Relaxed surfaces of SiHgLi2Te4 (I-42m)

Miller indices refer to the conventional cell with roughly a = 6.2 Å, c = 12.7 Å. A slab's termination, or an adsorbate's site, needn't be the most stable one. Unless it was free, the lattice is the bulk crystal's, which may come from another functional.

A (001) slab (2 Hg, 4 Li, 2 Si and 8 Te atoms), relaxed in r2SCAN+rVV10:
16
Lattice="6.1997 0 0 0 6.1997 0 0 0 26.7584" pbc="T T F"
Te 4.775 1.286 8.618
Te 1.403 4.891 8.618
Hg 3.089 3.088 10.025
Li 6.189 3.088 10.027
Si 6.189 6.188 10.234
Te 1.389 1.425 11.812
Te 4.789 4.752 11.812
Li 3.089 6.188 13.363
Li 6.189 3.088 13.46
Te 4.489 1.652 15.012
Te 1.689 4.525 15.012
Si 3.089 3.088 16.589
Li 3.089 6.188 16.797
Hg 6.189 6.188 16.798
Te 1.675 1.791 18.206
Te 4.503 4.385 18.206

A (101) slab (6 Hg, 12 Li, 6 Si and 24 Te atoms), relaxed in r2SCAN+rVV10:
48
Lattice="6.1997 0 0 0 13.9516 0 0 0 30.9218" pbc="T T F"
Te 4.225 3.529 7.852
Te 1.049 9.922 7.954
Hg 0.002 5.214 8.429
Li 3.584 10.655 8.379
Li 5.916 1.495 8.768
Te 4.838 13.013 9.057
Te 2.074 6.608 9.319
Si 0.034 11.068 9.886
Si 3.077 4.317 10.009
Te 1.674 2.274 10.493
Te 4.63 9.194 10.542
Li 3.178 13.912 11.019
Li 0.105 7.217 11.264
Te 4.669 5.011 11.832
Te 1.391 12.008 11.817
Hg 3.07 9.92 12.747
Hg 6.182 2.752 12.811
Te 4.427 0.652 13.413
Te 1.405 7.718 13.592
Li 3.176 5.702 14.027
Li 6.145 12.582 14.006
Te 1.747 3.522 14.864
Te 4.767 10.47 14.996
Si 3.081 1.446 15.403
Si 6.181 8.461 15.519
Te 1.667 13.389 15.926
Te 4.847 6.385 16.058
Li 0.076 4.206 16.894
Li 3.046 11.277 16.916
Te 4.505 2.19 17.33
Te 1.327 9.256 17.509
Hg 3.082 7.155 18.111
Hg 6.17 13.94 18.175
Te 1.569 4.896 19.09
Te 4.491 11.851 19.105
Li 3.204 2.69 19.658
Li 0.078 9.947 19.902
Te 1.53 0.714 20.379
Te 4.774 7.633 20.429
Si 6.177 5.59 20.912
Si 3.134 12.791 21.035
Te 5.173 3.299 21.603
Te 1.738 10.846 21.865
Li 2.816 8.413 22.153
Hg 3.102 4.694 22.493
Li 0.484 13.204 22.543
Te 4.149 13.937 22.967
Te 1.125 6.379 23.07

A (112) slab (3 Hg, 6 Li, 3 Si and 12 Te atoms), relaxed in r2SCAN+rVV10 with the first 12 atoms held:
24
Lattice="7.6335 0 0 0 8.7676 0 0 0 24.851" pbc="T T F"
Te 5.255 4.384 10.543
Te 1.322 1.981 10.719
Te 1.322 6.786 10.719
Te 5.013 0 10.888
Si 2.598 0 11.615
Li 6.415 2.192 11.615
Hg 2.598 4.384 11.615
Li 6.415 6.576 11.615
Te 2.737 0 14.132
Te 6.438 2.403 14.308
Te 6.438 6.365 14.308
Te 2.495 4.384 14.477
Te 4.143 2.425 6.857
Te 4.143 6.343 6.857
Te 0.025 4.384 7.148
Si 5.341 4.384 8.016
Hg 4.574 0 8.114
Li 1.694 2.514 8.079
Li 1.694 6.254 8.079
Hg 0.016 0 14.557
Li 3.879 2.245 15.249
Li 3.879 6.523 15.249
Si 0.137 4.384 15.414
Te 0.195 4.384 17.764

A (110) slab (3 Hg, 6 Li, 3 Si and 12 Te atoms), relaxed in r2SCAN+rVV10:
24
Lattice="7.6335 0 0 -2.5984 7.1777 0 0 0 27.4115" pbc="T T F"
Te -1.049 6.553 7.309
Li -1.199 3.93 7.356
Te 2.666 6.43 8.893
Si -2.487 7.037 9.223
Te -0.172 2.432 9.321
Hg 2.199 3.888 9.821
Te -1.349 6.222 11.325
Li 1.276 7.006 11.278
Li 6.297 3.537 11.52
Te 3.762 2.571 11.742
Te 0.058 2.737 13.706
Si 2.462 3.469 13.706
Te 2.291 5.996 13.706
Hg 4.986 7.014 13.706
Te 3.762 2.571 15.669
Li 6.297 3.537 15.892
Te -1.349 6.222 16.087
Li 1.276 7.006 16.134
Hg 2.199 3.888 17.59
Te -0.172 2.432 18.091
Si -2.487 7.037 18.189
Te 2.666 6.43 18.518
Li -1.199 3.93 20.055
Te -1.049 6.553 20.103

A (211) slab (4 Hg, 8 Li, 4 Si and 16 Te atoms), relaxed in r2SCAN+rVV10 with the first 13 atoms held:
32
Lattice="7.6335 0 0 0.0808 11.6248 0 0 0 24.6843" pbc="T T F"
Te 6.393 3.247 10.37
Hg 0.081 9.972 10.513
Te 5.058 10.964 10.917
Li 6.415 5.821 11.19
Te 3.875 6.73 11.333
Si 5.116 1.671 11.867
Te 2.701 2.343 12.141
Li 3.898 9.145 12.544
Te 1.358 9.895 13.076
Hg 2.598 4.995 13.22
Te 7.575 5.987 13.624
Li 1.299 0.844 13.897
Te 6.393 1.753 14.04
Te 3.915 8.195 7.614
Li 6.734 9.414 7.806
Te 2.04 4.586 7.935
Te 0.805 11.536 8.289
Hg 4.332 3.715 8.805
Li 3.174 10.509 8.832
Si 2.554 6.831 9.142
Te 0.076 7.324 9.324
Li 1.269 2.193 9.582
Si 0.162 8.333 14.672
Te 5.267 8.799 14.876
Hg 4.792 11.487 15.258
Li 6.618 4.16 15.429
Te 3.942 4.782 15.787
Te 2.41 0.733 16.53
Li 3.444 7.39 16.491
Si 2.273 3.193 16.686
Te 1.124 8.607 16.878
Te 0.341 3.917 17.822

A (100) slab (4 Hg, 8 Li, 4 Si and 16 Te atoms), relaxed in r2SCAN+rVV10:
32
Lattice="6.1997 0 0 0 12.4984 0 0 0 26.3614" pbc="T T F"
Te 4.917 1.536 7.245
Te 1.283 10.962 7.245
Li 2.161 1.187 7.289
Li 4.038 11.312 7.289
Si 0 0 8.729
Hg 0 6.249 9.835
Te 1.445 1.654 10
Te 4.165 4.547 10.033
Te 2.035 7.952 10.033
Te 4.755 10.844 10
Hg 3.1 0 11.504
Li 6.004 3.106 11.595
Si 3.1 6.249 11.631
Li 0.196 9.392 11.595
Te 1.588 4.742 12.96
Te 4.612 7.756 12.96
Te 4.688 1.507 13.401
Te 1.512 10.991 13.401
Si 0 0 14.73
Li 2.904 3.143 14.766
Li 3.296 9.355 14.766
Hg 0 6.249 14.858
Te 1.065 1.703 16.328
Te 5.135 10.796 16.328
Te 4.545 4.595 16.361
Te 1.655 7.904 16.361
Hg 3.1 0 16.526
Si 3.1 6.249 17.632
Te 1.817 4.713 19.117
Li 5.261 5.062 19.072
Li 0.939 7.436 19.072
Te 4.383 7.785 19.117

A (323) slab (7 Hg, 14 Li, 7 Si and 28 Te atoms), relaxed in r2SCAN+rVV10 with the first 21 atoms held:
56
Lattice="11.6251 0 0 -5.0656 12.9995 0 0 0 24.9974" pbc="T T F"
Te -0.733 10.989 10.555
Hg -1.706 8.3 10.715
Te 6.651 12.204 10.722
Li 5.759 9.684 11.112
Te 7.321 0.491 11.274
Si 1.6 11.067 11.51
Te 3.239 2.051 11.898
Li -2.559 12.45 11.907
Te -0.68 3.523 12.145
Hg 9.972 0.834 12.304
Te 6.704 4.738 12.311
Li 5.813 2.218 12.702
Te 2.309 6.024 12.863
Si 1.653 3.601 13.099
Li 9.119 4.984 13.496
Te -1.774 7.585 13.488
Te 5.933 9.057 13.734
Hg 4.959 6.368 13.894
Te 1.691 10.271 13.9
Li 0.8 7.751 14.291
Te -2.704 11.558 14.453
Te 4.833 12.895 7.031
Te -2.825 11.623 7.272
Te 5.689 2.289 7.516
Te 0.952 2.452 7.929
Li -2.349 8.742 7.86
Si 0.503 0.016 8.336
Te 7.668 4.086 8.379
Hg 3.959 10.937 8.562
Li -0.767 12.931 8.597
Li 7.987 1.215 8.707
Te -0.529 6.756 8.713
Te 4.087 5.791 8.936
Hg 3.386 3.1 9.191
Li -0.695 4.138 9.435
Te 7.146 8.037 9.537
Si 6.353 5.675 9.962
Li 1.765 6.717 10.159
Te 3.062 9.291 10.443
Si -3.33 9.086 14.801
Hg -0.058 12.203 14.887
Te 9.76 0.158 15.039
Li 4.147 10.507 15.245
Te 5.972 1.7 15.42
Te 1.582 2.852 15.511
Li 0.681 0.26 15.708
Te 8.716 4.116 16.083
Hg -0.275 4.849 16.328
Li 4.036 3.21 16.474
Si 8.316 1.536 16.698
Te 4.745 5.775 16.745
Te 0.635 7.347 17.105
Li 7.421 6.289 17.177
Si 3.092 7.566 17.22
Te -3.086 8.67 17.179
Te 3.782 9.708 17.899
